Relaxed structures from a DFT study of the CsCl-type NiAl(110) / 15.5 O atoms per nm² / CsCl-type NiAl(110) junction

They can include metastable forms and reference structures, such as a clean host or a free molecule. Learned potentials proposed many of the starting structures, and made any amorphous part.

The stack (Al54Ni54O9), relaxed in r2SCAN under constraints:
117
Lattice="7.0148 0 0 2.3382 8.267 0 0 0 37" pbc="T T F"
Ni 3.507 0 6.5
Al 5.846 0.827 6.5
Ni 1.169 1.653 6.5
Al 3.507 2.48 6.5
Ni 5.846 3.307 6.5
Al 1.169 4.133 6.5
Ni 3.507 4.96 6.5
Al 5.846 5.787 6.5
Ni 8.184 6.614 6.5
Al 3.507 7.44 6.5
Ni 0 0 8.525
Al 2.338 0.827 8.525
Ni 4.676 1.653 8.525
Al 7.015 2.48 8.525
Ni 2.338 3.307 8.525
Al 4.676 4.133 8.525
Ni 7.015 4.96 8.525
Al 2.338 5.787 8.525
Ni 4.676 6.614 8.525
Al 7.015 7.44 8.525
Al 5.85 0.825 10.534
Al 3.499 2.484 10.535
Ni 5.835 3.312 10.517
Al 1.173 4.133 10.519
Al 5.847 5.795 10.538
Ni 3.497 0.013 10.58
Ni 1.186 1.631 10.563
Ni 3.497 4.975 10.559
Ni 8.207 6.608 10.56
Al 3.52 7.44 10.555
Ni 7.025 0.043 12.534
Ni 4.697 1.661 12.506
Al 7.011 2.527 12.524
Ni 2.308 3.319 12.496
Ni 7.011 4.954 12.494
Al 4.642 4.111 12.554
Al 2.335 5.816 12.639
Ni 4.724 6.594 12.56
Al 7.055 7.439 12.552
Al 2.379 0.818 12.696
Ni 1.103 1.793 14.481
Ni 3.475 2.461 14.518
Ni 5.829 3.345 14.504
Ni 3.563 5.007 14.496
Ni 3.585 7.552 14.502
Al 5.849 0.898 14.591
Ni 1.216 4.245 14.575
Al 5.967 5.754 14.598
Ni 8.225 6.719 14.589
Ni 6.03 8.169 14.583
Al 2.442 1.111 16.4
Al 7.213 2.917 16.437
Al 4.378 3.704 16.47
Al 2.174 5.457 16.622
Al 7.06 7.505 17.205
O 5.235 7.955 17.344
O 3.811 5.192 17.374
O 8.858 7.025 17.389
O 0.937 1.529 17.537
O 3.386 2.432 17.499
O 5.793 3.284 17.628
O 1.212 4.092 17.581
O 6.409 6 18.006
O 5.313 0.601 18.305
Al 4.682 6.503 18.296
Al 0.036 0.13 18.531
Al 1.955 2.732 18.673
Al 4.751 2.19 18.81
Al 6.775 4.462 18.766
Ni 3.526 7.232 20.346
Al 3.496 4.82 20.535
Al 3.21 0.082 20.593
Ni 0.97 1.456 20.577
Ni 5.69 5.873 20.648
Ni 3.248 2.463 20.65
Ni 5.721 3.344 20.689
Ni 8.108 3.907 20.687
Al 9.211 8.246 22.238
Al 4.661 1.659 22.401
Al 6.885 4.935 22.498
Ni 2.185 5.797 22.464
Ni 6.85 7.426 22.543
Ni 6.97 2.438 22.637
Al 4.513 6.606 22.562
Ni 2.24 0.854 22.658
Al 2.232 3.304 22.655
Ni 4.528 4.118 22.675
Ni 5.748 0.794 24.465
Al 8.07 6.615 24.519
Ni 3.363 7.47 24.511
Al 1.059 1.652 24.608
Ni 3.434 2.457 24.58
Al 5.75 3.286 24.576
Ni 8.057 4.159 24.591
Al 3.37 4.986 24.572
Ni 5.726 5.773 24.555
Al 5.746 8.253 24.566
Al 6.911 0.008 26.577
Ni 2.234 0.834 26.577
Al 4.573 1.661 26.577
Ni 6.911 2.488 26.577
Al 2.234 3.314 26.577
Ni 4.573 4.141 26.577
Al 6.911 4.968 26.577
Ni 2.234 5.795 26.577
Al 4.573 6.621 26.577
Ni 6.911 7.448 26.577
Al 3.404 0.008 28.602
Ni 5.742 0.834 28.602
Al 1.065 1.661 28.602
Ni 3.404 2.488 28.602
Al 5.742 3.314 28.602
Ni 8.08 4.141 28.602
Al 3.404 4.968 28.602
Ni 5.742 5.795 28.602
Al 8.08 6.621 28.602
Ni 3.404 7.448 28.602

The stack (Al56Ni56O9), relaxed in r2SCAN under constraints:
121
Lattice="7.0148 0 0 2.3382 8.267 0 0 0 37" pbc="T T F"
Ni 3.507 0 6.5
Al 5.846 0.827 6.5
Ni 1.169 1.653 6.5
Al 3.507 2.48 6.5
Ni 5.846 3.307 6.5
Al 1.169 4.133 6.5
Ni 3.507 4.96 6.5
Al 5.846 5.787 6.5
Ni 8.184 6.614 6.5
Al 3.507 7.44 6.5
Ni 0 0 8.525
Al 2.338 0.827 8.525
Ni 4.676 1.653 8.525
Al 7.015 2.48 8.525
Ni 2.338 3.307 8.525
Al 4.676 4.133 8.525
Ni 7.015 4.96 8.525
Al 2.338 5.787 8.525
Ni 4.676 6.614 8.525
Al 7.015 7.44 8.525
Al 5.846 0.824 10.534
Al 3.485 2.492 10.524
Ni 5.853 3.303 10.52
Al 1.192 4.117 10.522
Ni 3.511 4.981 10.537
Al 5.848 5.795 10.525
Ni 8.196 6.608 10.547
Ni 3.48 0.02 10.575
Ni 1.174 1.629 10.587
Al 3.506 7.445 10.562
Ni 4.654 1.677 12.447
Ni 7.042 4.94 12.439
Ni 6.985 0.032 12.546
Ni 2.333 3.297 12.541
Al 4.667 4.106 12.541
Ni 4.708 6.589 12.526
Al 7.024 2.512 12.602
Al 2.35 5.791 12.615
Al 7.006 7.449 12.55
Al 2.318 0.819 12.758
Al 5.627 0.908 14.517
Ni 3.603 4.946 14.485
Al 6.056 5.685 14.488
Ni 8.255 6.734 14.493
Ni 3.484 2.368 14.566
Ni 5.788 3.322 14.555
Ni 8.194 4.204 14.591
Ni 3.529 7.414 14.576
Ni 0.97 1.684 14.685
Ni 5.826 8.075 14.676
Al 0.302 0.155 16.53
Al 4.228 3.781 16.502
Al 1.922 5.554 16.516
Al 7.225 3.07 16.565
Al 4.794 6.701 16.63
Al 3.305 1.148 16.708
O 3.645 5.385 17.268
O 1.988 0.022 17.509
O 3.106 2.761 17.513
O 8.789 7.107 17.525
O 5.664 3.528 17.651
O 8.083 4.306 17.746
O 6.187 6.244 17.671
O 7.133 1.551 17.797
O 4.599 0.764 17.951
Al 7.29 7.388 18.51
Al 6.522 4.809 18.729
Al 5.567 2.057 18.828
Al 2.359 3.509 18.964
Al 1.22 0.724 19.096
Ni 3.073 6.136 19.157
Ni 6.674 6.318 20.717
Ni 1.922 2.081 20.831
Ni 6.539 3.774 20.823
Al 4.408 5.285 20.831
Al 4.097 0.474 20.888
Ni 6.521 1.321 20.928
Ni 4.269 2.855 20.856
Ni 1.935 4.636 20.944
Al 8.892 7.122 20.893
Ni 4.209 7.754 20.961
Al 3.039 3.682 22.835
Al 7.68 5.371 22.814
Al 0.732 0.449 22.859
Ni 3.038 1.228 22.935
Al 5.39 2.101 22.886
Ni 7.731 2.909 22.859
Ni 5.368 4.535 22.946
Ni 3.073 6.186 22.891
Al 5.421 7.002 22.88
Ni 7.731 7.884 22.901
Al 4.212 0.408 24.907
Ni 6.55 1.224 24.909
Al 1.862 2.074 24.898
Ni 4.205 2.886 24.913
Al 6.565 3.707 24.9
Ni 1.877 4.555 24.874
Al 4.216 5.365 24.907
Ni 6.565 6.186 24.894
Al 8.895 7.021 24.889
Ni 4.211 7.847 24.898
Al 0.707 0.408 26.917
Ni 3.046 1.235 26.917
Al 5.384 2.062 26.917
Ni 7.722 2.888 26.917
Al 3.046 3.715 26.917
Ni 5.384 4.542 26.917
Al 7.722 5.369 26.917
Ni 3.046 6.195 26.917
Al 5.384 7.022 26.917
Ni 7.722 7.849 26.917
Al 4.215 0.408 28.942
Ni 6.553 1.235 28.942
Al 1.876 2.062 28.942
Ni 4.215 2.888 28.942
Al 6.553 3.715 28.942
Ni 1.876 4.542 28.942
Al 4.215 5.369 28.942
Ni 6.553 6.195 28.942
Al 8.891 7.022 28.942
Ni 4.215 7.849 28.942

The stack (Al55Ni55O9), relaxed in r2SCAN under constraints:
119
Lattice="7.0148 0 0 2.3382 8.267 0 0 0 37" pbc="T T F"
Ni 3.507 0 6.5
Al 5.846 0.827 6.5
Ni 1.169 1.653 6.5
Al 3.507 2.48 6.5
Ni 5.846 3.307 6.5
Al 1.169 4.133 6.5
Ni 3.507 4.96 6.5
Al 5.846 5.787 6.5
Ni 8.184 6.614 6.5
Al 3.507 7.44 6.5
Ni 0 0 8.525
Al 2.338 0.827 8.525
Ni 4.676 1.653 8.525
Al 7.015 2.48 8.525
Ni 2.338 3.307 8.525
Al 4.676 4.133 8.525
Ni 7.015 4.96 8.525
Al 2.338 5.787 8.525
Ni 4.676 6.614 8.525
Al 7.015 7.44 8.525
Al 5.854 0.822 10.536
Al 3.502 2.475 10.521
Ni 5.843 3.305 10.536
Al 8.172 4.138 10.537
Ni 3.505 4.963 10.535
Ni 8.195 6.618 10.547
Ni 3.513 0 10.554
Ni 1.172 1.635 10.553
Al 5.85 5.787 10.559
Al 3.528 7.431 10.574
Ni 4.704 1.65 12.501
Ni 2.326 3.295 12.479
Al 2.323 5.761 12.549
Ni 0.006 0.014 12.566
Al 2.383 0.829 12.601
Al 7.038 2.507 12.562
Al 4.641 4.109 12.551
Ni 6.976 4.972 12.587
Ni 4.734 6.582 12.637
Al 7.024 7.438 12.572
Ni 1.126 1.62 14.512
Ni 3.455 2.446 14.487
Ni 5.796 3.302 14.473
Ni 1.216 4.102 14.545
Ni 3.517 4.99 14.454
Ni 8.27 6.643 14.494
Al 5.739 0.87 14.607
Al 3.528 7.441 14.577
Ni 5.863 8.179 14.618
Al 6.065 5.671 15
Al 7.141 2.77 16.437
Al 4.272 3.697 16.403
Al 2.552 0.996 16.582
Al 1.987 5.441 16.6
O 6.342 5.847 16.846
Al 7.002 7.549 16.954
O 3.633 5.154 17.177
O 5.53 0.84 17.474
O 1.004 1.468 17.544
O 3.341 2.467 17.463
O 5.712 3.353 17.546
O 8.108 4.05 17.528
O 8.595 6.845 17.642
O 5.512 8.127 17.908
Al 6.525 4.801 18.34
Al 6.939 0.124 18.413
Al 4.81 2.058 18.57
Al 1.916 2.809 18.639
Ni 4.233 6.162 18.688
Al 5.458 8.159 19.824
Al 3.436 4.792 20.394
Ni 5.827 5.671 20.445
Al 8.03 6.521 20.402
Ni 5.592 0.697 20.512
Ni 0.907 1.592 20.479
Ni 3.345 2.296 20.532
Ni 5.706 3.184 20.527
Ni 8 4.074 20.536
Ni 3.222 7.425 20.494
Ni 2.219 0.717 22.417
Al 2.157 3.193 22.442
Ni 2.193 5.697 22.424
Al 4.521 6.533 22.385
Ni 6.821 7.378 22.407
Al 4.544 1.595 22.47
Ni 6.862 2.406 22.546
Ni 4.489 4.058 22.495
Al 6.831 4.869 22.468
Al 9.196 8.218 22.459
Al 8.021 6.54 24.443
Ni 3.355 7.354 24.449
Ni 5.698 0.745 24.473
Al 1.032 1.564 24.474
Ni 3.355 2.407 24.473
Al 5.693 3.236 24.496
Ni 8.035 4.062 24.464
Al 3.349 4.888 24.468
Ni 5.681 5.723 24.459
Al 5.689 8.19 24.45
Ni 2.189 0.75 26.486
Al 4.527 1.577 26.486
Ni 6.866 2.404 26.486
Al 2.189 3.23 26.486
Ni 4.527 4.057 26.486
Al 6.866 4.884 26.486
Ni 2.189 5.711 26.486
Al 4.527 6.537 26.486
Ni 6.866 7.364 26.486
Al 9.204 8.191 26.486
Ni 5.696 0.75 28.511
Al 1.02 1.577 28.511
Ni 3.358 2.404 28.511
Al 5.696 3.23 28.511
Ni 8.035 4.057 28.511
Al 3.358 4.884 28.511
Ni 5.696 5.711 28.511
Al 8.035 6.537 28.511
Ni 3.358 7.364 28.511
Al 5.696 8.191 28.511

The stack (Al55Ni55O9), relaxed in r2SCAN under constraints:
119
Lattice="7.0148 0 0 2.3382 8.267 0 0 0 37" pbc="T T F"
Ni 3.507 0 6.5
Al 5.846 0.827 6.5
Ni 1.169 1.653 6.5
Al 3.507 2.48 6.5
Ni 5.846 3.307 6.5
Al 1.169 4.133 6.5
Ni 3.507 4.96 6.5
Al 5.846 5.787 6.5
Ni 8.184 6.614 6.5
Al 3.507 7.44 6.5
Ni 0 0 8.525
Al 2.338 0.827 8.525
Ni 4.676 1.653 8.525
Al 7.015 2.48 8.525
Ni 2.338 3.307 8.525
Al 4.676 4.133 8.525
Ni 7.015 4.96 8.525
Al 2.338 5.787 8.525
Ni 4.676 6.614 8.525
Al 7.015 7.44 8.525
Ni 3.491 0.022 10.547
Al 5.853 0.823 10.511
Al 3.486 2.503 10.516
Ni 5.829 3.326 10.524
Al 1.19 4.12 10.516
Al 5.85 5.794 10.513
Ni 1.18 1.624 10.557
Ni 3.512 4.979 10.611
Ni 8.212 6.588 10.573
Al 3.509 7.437 10.558
Ni 4.675 1.694 12.396
Ni 7.025 4.942 12.42
Ni 6.985 0.038 12.51
Al 7.028 2.505 12.539
Ni 2.312 3.288 12.516
Ni 4.742 6.594 12.491
Al 7.016 7.472 12.535
Al 2.347 0.814 12.706
Al 4.611 4.121 12.716
Al 2.394 5.777 12.775
Al 5.642 0.98 14.487
Ni 3.553 2.371 14.495
Ni 5.971 3.359 14.534
Ni 1.243 4.284 14.543
Al 6.111 5.728 14.47
Ni 8.225 6.858 14.509
Ni 3.542 7.473 14.467
Ni 1.075 1.74 14.624
Ni 5.818 8.088 14.709
Al 4.406 3.813 16.326
Al 0.418 0.24 16.455
Al 7.352 3.165 16.537
Al 2.029 5.648 16.463
Al 3.388 1.194 16.71
Al 4.969 6.796 16.688
O 3.799 5.422 16.858
O 3.25 2.854 17.408
O 8.888 7.213 17.382
O 2.04 0.077 17.522
O 5.794 3.659 17.596
O 7.199 1.645 17.711
O 8.245 4.405 17.731
O 6.317 6.376 17.792
O 4.67 0.84 17.964
Al 7.549 7.502 18.545
Al 6.683 4.89 18.718
Al 5.603 2.202 18.755
Al 2.488 3.524 18.892
Al 1.132 0.738 19.068
Ni 8.882 7.318 20.626
Ni 4.179 3.104 20.71
Al 4.197 5.571 20.694
Ni 6.591 6.415 20.744
Al 4.106 0.629 20.799
Ni 6.46 1.48 20.836
Ni 1.85 2.22 20.752
Ni 6.477 3.909 20.774
Ni 1.818 4.8 20.792
Ni 4.226 7.966 20.974
Al 0.646 0.598 22.743
Al 2.955 3.862 22.703
Al 7.653 5.541 22.714
Ni 2.986 1.399 22.838
Al 5.317 2.28 22.759
Ni 7.661 3.056 22.789
Ni 5.294 4.723 22.807
Ni 2.99 6.374 22.751
Al 5.381 7.166 22.815
Ni 7.698 8.034 22.795
Al 4.164 0.572 24.79
Ni 6.491 1.399 24.786
Al 1.803 2.236 24.791
Ni 4.136 3.054 24.78
Al 6.49 3.88 24.783
Ni 1.81 4.713 24.756
Al 4.142 5.534 24.777
Ni 6.511 6.35 24.789
Al 8.838 7.185 24.781
Ni 4.149 8.014 24.789
Al 0.643 0.571 26.8
Ni 2.981 1.398 26.8
Al 5.32 2.225 26.8
Ni 7.658 3.051 26.8
Al 2.981 3.878 26.8
Ni 5.32 4.705 26.8
Al 7.658 5.531 26.8
Ni 2.981 6.358 26.8
Al 5.32 7.185 26.8
Ni 7.658 8.012 26.8
Al 4.15 0.571 28.825
Ni 6.489 1.398 28.825
Al 1.812 2.225 28.825
Ni 4.15 3.051 28.825
Al 6.489 3.878 28.825
Ni 1.812 4.705 28.825
Al 4.15 5.531 28.825
Ni 6.489 6.358 28.825
Al 8.827 7.185 28.825
Ni 4.15 8.012 28.825

The stack (Al55Ni55O9), relaxed in r2SCAN under constraints:
119
Lattice="7.0148 0 0 2.3382 8.267 0 0 0 37" pbc="T T F"
Ni 3.507 0 6.5
Al 5.846 0.827 6.5
Ni 1.169 1.653 6.5
Al 3.507 2.48 6.5
Ni 5.846 3.307 6.5
Al 1.169 4.133 6.5
Ni 3.507 4.96 6.5
Al 5.846 5.787 6.5
Ni 8.184 6.614 6.5
Al 3.507 7.44 6.5
Ni 0 0 8.525
Al 2.338 0.827 8.525
Ni 4.676 1.653 8.525
Al 7.015 2.48 8.525
Ni 2.338 3.307 8.525
Al 4.676 4.133 8.525
Ni 7.015 4.96 8.525
Al 2.338 5.787 8.525
Ni 4.676 6.614 8.525
Al 7.015 7.44 8.525
Al 5.876 0.819 10.544
Al 3.498 2.493 10.533
Ni 5.828 3.312 10.545
Al 8.173 4.138 10.517
Ni 3.5 4.974 10.54
Ni 8.205 6.603 10.52
Ni 3.513 0.021 10.555
Ni 1.182 1.645 10.561
Al 5.832 5.803 10.557
Al 3.528 7.444 10.581
Ni 4.715 1.657 12.484
Al 7.022 2.523 12.548
Ni 2.292 3.349 12.492
Ni 6.983 4.967 12.517
Al 7.089 7.422 12.491
Al 2.386 0.878 12.636
Al 4.607 4.144 12.577
Al 2.327 5.783 12.582
Ni 2.425 8.264 12.64
Ni 4.695 6.644 12.67
Ni 6.026 8.176 14.42
Al 5.822 0.933 14.536
Ni 1.12 1.759 14.502
Ni 3.477 2.493 14.473
Ni 5.785 3.343 14.469
Ni 8.183 4.211 14.563
Ni 3.479 5.077 14.601
Ni 8.294 6.709 14.564
Al 5.982 5.722 14.658
Al 3.66 7.53 14.985
Al 2.915 1.116 16.389
Al 7.047 2.89 16.431
Al 4.126 3.875 16.539
Al 2.098 5.506 16.718
Al 7.147 7.372 16.658
O 4.116 7.989 16.836
O 4.462 0.667 17.346
O 6.118 6.1 17.335
O 3.09 2.574 17.498
O 5.558 3.353 17.541
O 7.96 4.212 17.466
O 8.673 7.06 17.536
O 0.542 1.738 17.752
O 3.465 5.058 17.825
Al 0.499 -0.001 18.195
Al 4.656 2.005 18.545
Al 6.462 4.775 18.48
Ni 4.797 6.908 18.528
Al 1.692 2.909 18.617
Al 3.498 5.042 19.775
Al 3.207 0.117 20.331
Al 8.006 6.726 20.388
Ni 3.282 7.48 20.427
Ni 5.594 0.918 20.518
Ni 3.29 2.624 20.51
Ni 5.681 3.365 20.451
Ni 8.035 4.278 20.49
Ni 5.725 5.857 20.504
Ni 0.93 1.731 20.563
Al 6.842 0.083 22.404
Al 4.472 1.757 22.435
Al 2.085 3.351 22.435
Ni 4.416 4.232 22.397
Al 6.789 5.006 22.44
Ni 2.167 5.841 22.384
Al 4.47 6.683 22.422
Ni 6.797 7.524 22.412
Ni 2.171 0.883 22.484
Ni 6.775 2.555 22.528
Ni 5.628 0.875 24.434
Al 3.288 5.019 24.434
Ni 5.632 5.852 24.449
Al 7.976 6.669 24.42
Ni 3.286 7.494 24.444
Al 3.294 0.054 24.457
Al 0.946 1.707 24.47
Ni 3.277 2.539 24.451
Al 5.604 3.379 24.457
Ni 7.955 4.195 24.451
Al 6.789 0.052 26.467
Ni 2.112 0.879 26.467
Al 4.45 1.705 26.467
Ni 6.789 2.532 26.467
Al 2.112 3.359 26.467
Ni 4.45 4.185 26.467
Al 6.789 5.012 26.467
Ni 2.112 5.839 26.467
Al 4.45 6.665 26.467
Ni 6.789 7.492 26.467
Al 3.281 0.052 28.492
Ni 5.62 0.879 28.492
Al 0.943 1.705 28.492
Ni 3.281 2.532 28.492
Al 5.62 3.359 28.492
Ni 7.958 4.185 28.492
Al 3.281 5.012 28.492
Ni 5.62 5.839 28.492
Al 7.958 6.665 28.492
Ni 3.281 7.492 28.492

One of the parted halves (Al31Ni28O9), relaxed in r2SCAN with the first 20 atoms held:
68
Lattice="7.0148 0 0 2.3382 8.267 0 0 0 37" pbc="T T F"
Ni 3.507 0 6.5
Al 5.846 0.827 6.5
Ni 1.169 1.653 6.5
Al 3.507 2.48 6.5
Ni 5.846 3.307 6.5
Al 1.169 4.133 6.5
Ni 3.507 4.96 6.5
Al 5.846 5.787 6.5
Ni 8.184 6.614 6.5
Al 3.507 7.44 6.5
Ni 0 0 8.525
Al 2.338 0.827 8.525
Ni 4.676 1.653 8.525
Al 7.015 2.48 8.525
Ni 2.338 3.307 8.525
Al 4.676 4.133 8.525
Ni 7.015 4.96 8.525
Al 2.338 5.787 8.525
Ni 4.676 6.614 8.525
Al 7.015 7.44 8.525
Al 3.509 2.481 10.495
Ni 5.882 3.284 10.511
Al 1.185 4.124 10.514
Ni 3.495 5 10.489
Al 5.842 5.808 10.511
Ni 3.481 0.028 10.626
Al 5.863 0.816 10.565
Ni 1.186 1.63 10.609
Ni 8.178 6.623 10.561
Al 3.495 7.462 10.58
Ni 2.383 3.285 12.436
Al 4.65 4.138 12.437
Ni 6.997 4.949 12.421
Ni 4.665 1.693 12.454
Ni 4.693 6.589 12.507
Al 2.328 5.785 12.578
Al 6.987 7.452 12.622
Ni 6.993 0.033 12.653
Al 7.102 2.49 12.672
Al 2.34 0.785 12.893
Ni 5.652 3.313 14.35
Ni 1.196 4.168 14.428
Ni 3.542 4.879 14.417
Ni 3.347 2.33 14.523
Al 5.974 5.659 14.51
Ni 8.275 6.672 14.486
Al 5.553 0.9 14.591
Ni 3.658 7.321 14.6
Ni 0.846 1.447 14.948
Ni 5.96 7.929 15.154
Al 7.282 3.213 16.266
Al 4.115 3.556 16.387
Al 2.002 5.277 16.539
Al 2.605 1.203 16.628
Al 4.613 6.661 16.948
Al 0.101 0.256 17.003
O 5.732 3.399 17.187
O 3.683 5.139 17.201
O 8.7 6.886 17.155
Al 7.078 7.553 17.247
O 7.986 4.256 17.627
O 3.484 2.357 17.713
O 4.041 8.224 17.719
O 5.645 0.712 18.08
O 6.063 6.267 18.057
Al 5.066 2.311 18.543
Al 6.441 4.565 18.476
O 5.753 3.471 19.636

One of the parted halves (Al31Ni28O9), relaxed in r2SCAN with the first 20 atoms held:
68
Lattice="7.0148 0 0 2.3382 8.267 0 0 0 37" pbc="T T F"
Ni 3.507 0 6.5
Al 5.846 0.827 6.5
Ni 1.169 1.653 6.5
Al 3.507 2.48 6.5
Ni 5.846 3.307 6.5
Al 1.169 4.133 6.5
Ni 3.507 4.96 6.5
Al 5.846 5.787 6.5
Ni 8.184 6.614 6.5
Al 3.507 7.44 6.5
Ni 0 0 8.525
Al 2.338 0.827 8.525
Ni 4.676 1.653 8.525
Al 7.015 2.48 8.525
Ni 2.338 3.307 8.525
Al 4.676 4.133 8.525
Ni 7.015 4.96 8.525
Al 2.338 5.787 8.525
Ni 4.676 6.614 8.525
Al 7.015 7.44 8.525
Al 3.492 2.486 10.487
Ni 5.864 3.277 10.481
Al 1.19 4.117 10.514
Ni 3.477 5.016 10.528
Al 5.829 5.805 10.505
Ni 3.494 0.013 10.61
Al 5.862 0.799 10.555
Ni 1.19 1.615 10.571
Ni 8.18 6.602 10.601
Al 3.492 7.45 10.607
Ni 4.641 1.685 12.411
Al 4.659 4.113 12.432
Ni 6.982 4.937 12.381
Ni 2.377 3.281 12.465
Ni 4.716 6.557 12.543
Al 7.065 2.494 12.559
Ni 6.948 0.008 12.658
Al 2.289 5.817 12.747
Al 7.005 7.429 12.674
Al 2.352 0.756 12.79
Ni 5.753 3.314 14.347
Ni 1.204 4.223 14.39
Ni 3.656 4.798 14.439
Al 5.479 0.985 14.535
Ni 3.357 2.32 14.541
Al 6.063 5.678 14.517
Ni 0.931 1.518 14.554
Ni 3.586 7.257 14.615
Ni 8.277 6.986 15.051
Ni 5.8 7.998 15.074
Al 7.301 3.264 16.244
Al 1.995 5.267 16.43
Al 4.065 3.421 16.464
Al 2.534 1.067 16.84
Al 0.108 0.076 16.853
O 0.849 1.719 16.857
Al 4.584 6.459 16.875
Al 7.051 7.376 17.007
O 5.728 3.306 17.16
O 3.594 5.014 17.241
O 7.99 4.348 17.594
O 3.96 7.885 17.709
O 3.579 2.161 17.804
O 5.672 0.377 17.974
O 6.067 6.135 17.95
Al 5.233 2.064 18.482
Al 6.451 4.45 18.465
O 5.905 3.233 19.588

One of the parted halves (Al24Ni27), relaxed in r2SCAN with the first 20 atoms held:
51
Lattice="7.0148 0 0 2.3382 8.267 0 0 0 37" pbc="T T F"
Al 0.097 0.023 26.669
Ni 2.435 0.849 26.669
Al 4.774 1.676 26.669
Ni 7.112 2.503 26.669
Al 2.435 3.329 26.669
Ni 4.774 4.156 26.669
Al 7.112 4.983 26.669
Ni 2.435 5.81 26.669
Al 4.774 6.636 26.669
Ni 7.112 7.463 26.669
Al 3.604 0.023 28.694
Ni 5.943 0.849 28.694
Al 1.266 1.676 28.694
Ni 3.604 2.503 28.694
Al 5.943 3.329 28.694
Ni 1.266 4.156 28.694
Al 3.604 4.983 28.694
Ni 5.943 5.81 28.694
Al 8.281 6.636 28.694
Ni 3.604 7.463 28.694
Al 2.155 2.947 19.036
Al 3.619 0.012 20.544
Al 6.051 3.277 20.535
Al 3.569 5.069 20.543
Ni 5.93 0.841 20.729
Ni 1.242 1.685 20.703
Ni 3.739 2.49 20.68
Ni 1.226 4.276 20.693
Ni 5.935 5.796 20.718
Ni 8.275 6.682 20.703
Ni 3.626 7.493 20.721
Al 0.108 0.032 22.598
Ni 2.472 0.852 22.647
Al 2.426 3.307 22.563
Ni 4.767 4.146 22.597
Al 7.101 5.022 22.643
Al 4.771 6.639 22.63
Al 4.804 1.672 22.661
Ni 7.116 2.539 22.691
Ni 2.433 5.803 22.663
Ni 7.104 7.478 22.675
Ni 3.598 2.515 24.642
Ni 1.275 4.157 24.638
Al 3.607 4.98 24.635
Ni 3.598 7.466 24.642
Al 3.606 0.031 24.656
Ni 5.965 0.847 24.657
Al 1.277 1.679 24.653
Al 5.94 3.341 24.652
Ni 5.941 5.822 24.661
Al 8.284 6.64 24.664

One of the parted halves (Al24Ni27, net moment 0.8 μB), relaxed in r2SCAN with the first 20 atoms held:
51
Lattice="7.0148 0 0 2.3382 8.267 0 0 0 37" pbc="T T F"
Al 0.097 0.023 26.669
Ni 2.435 0.849 26.669
Al 4.774 1.676 26.669
Ni 7.112 2.503 26.669
Al 2.435 3.329 26.669
Ni 4.774 4.156 26.669
Al 7.112 4.983 26.669
Ni 2.435 5.81 26.669
Al 4.774 6.636 26.669
Ni 7.112 7.463 26.669
Al 3.604 0.023 28.694
Ni 5.943 0.849 28.694
Al 1.266 1.676 28.694
Ni 3.604 2.503 28.694
Al 5.943 3.329 28.694
Ni 1.266 4.156 28.694
Al 3.604 4.983 28.694
Ni 5.943 5.81 28.694
Al 8.281 6.636 28.694
Ni 3.604 7.463 28.694
Al 2.149 2.936 19.035
Al 3.613 0.018 20.543
Al 6.05 3.281 20.535
Al 3.571 5.065 20.542
Ni 5.925 0.844 20.729
Ni 1.242 1.678 20.706
Ni 3.736 2.495 20.679
Ni 1.228 4.27 20.694
Ni 5.934 5.8 20.718
Ni 8.277 6.679 20.7
Ni 3.629 7.485 20.72
Al 0.107 0.031 22.594
Al 2.425 3.305 22.565
Ni 4.767 4.146 22.6
Al 7.101 5.022 22.641
Al 4.771 6.638 22.631
Ni 2.471 0.849 22.652
Al 4.803 1.673 22.661
Ni 7.114 2.538 22.691
Ni 2.433 5.801 22.661
Ni 7.104 7.479 22.672
Ni 3.598 2.514 24.643
Ni 1.275 4.157 24.638
Al 3.607 4.98 24.636
Ni 3.598 7.467 24.642
Al 3.607 0.03 24.657
Ni 5.965 0.846 24.656
Al 1.276 1.678 24.654
Al 5.939 3.341 24.652
Ni 5.942 5.822 24.661
Al 8.284 6.64 24.662
